Relaxed structures from a DFT study of gaseous SiF3(O2CH); name: trifluoro(formato)silane

They can include metastable forms and fragments. An ion may have rearranged or come apart. Learned potentials proposed many of the starting structures.

The cation of SiF3(O2CH) (1 C, 3 F, 1 H, 2 O and 1 Si atoms, charge +1, doublet), relaxed in ωB97X-D3(BJ):
8
pbc="F F F"
Si -0.482 0.43 -1.065
F -0.818 -0.655 -2.11
F -1.572 1.503 -0.855
F 0.96 1.003 -1.184
O -0.444 -0.433 0.445
C 0.46 -0.577 1.304
O 1.621 -0.096 1.249
H 0.276 -1.175 2.217

The anion of SiF3(O2CH) (1 C, 3 F, 1 H, 2 O and 1 Si atoms, charge -1, doublet), relaxed in ωB97X-D3(BJ):
8
pbc="F F F"
Si -0.023 0.393 -0.614
F -0.07 -0.669 -1.845
F -1.219 1.347 -1.245
F 1.138 1.502 -0.864
O -0.874 0.183 0.862
C 0.152 -0.582 1.397
O 1.046 -0.668 0.393
H -0.151 -1.505 1.915

The neutral form of SiF2(O2CH) (1 C, 2 F, 1 H, 2 O and 1 Si atoms, doublet), relaxed in ωB97X-D3(BJ):
7
pbc="F F F"
Si 0.216 0.002 -0.779
F -0.537 -0.342 -2.111
F 1.673 0.416 -1.192
O -0.559 1.008 0.279
C -0.591 -0.085 1.16
O 0.087 -1.093 0.454
H -0.289 0.094 2.191

The cation of SiF2(O2CH) (1 C, 2 F, 1 H, 2 O and 1 Si atoms, charge +1, singlet), relaxed in ωB97X-D3(BJ):
7
pbc="F F F"
Si 0.69 0.207 -0.576
F 2.109 -0.337 -0.356
F 0.471 1.109 -1.799
O -0.577 -0.957 -0.301
C -0.884 -0.265 0.739
O -0.108 0.752 0.873
H -1.701 -0.509 1.42

The anion of SiF2(O2CH) (1 C, 2 F, 1 H, 2 O and 1 Si atoms, charge -1, singlet), relaxed in ωB97X-D3(BJ):
7
pbc="F F F"
Si 0.998 -0.231 -1.299
F 1.787 -0.89 0.025
F 1.181 1.37 -0.839
O -2.117 -0.175 1.035
C -1.004 -0.051 0.566
O -0.659 -0.423 -0.642
H -0.186 0.4 1.154
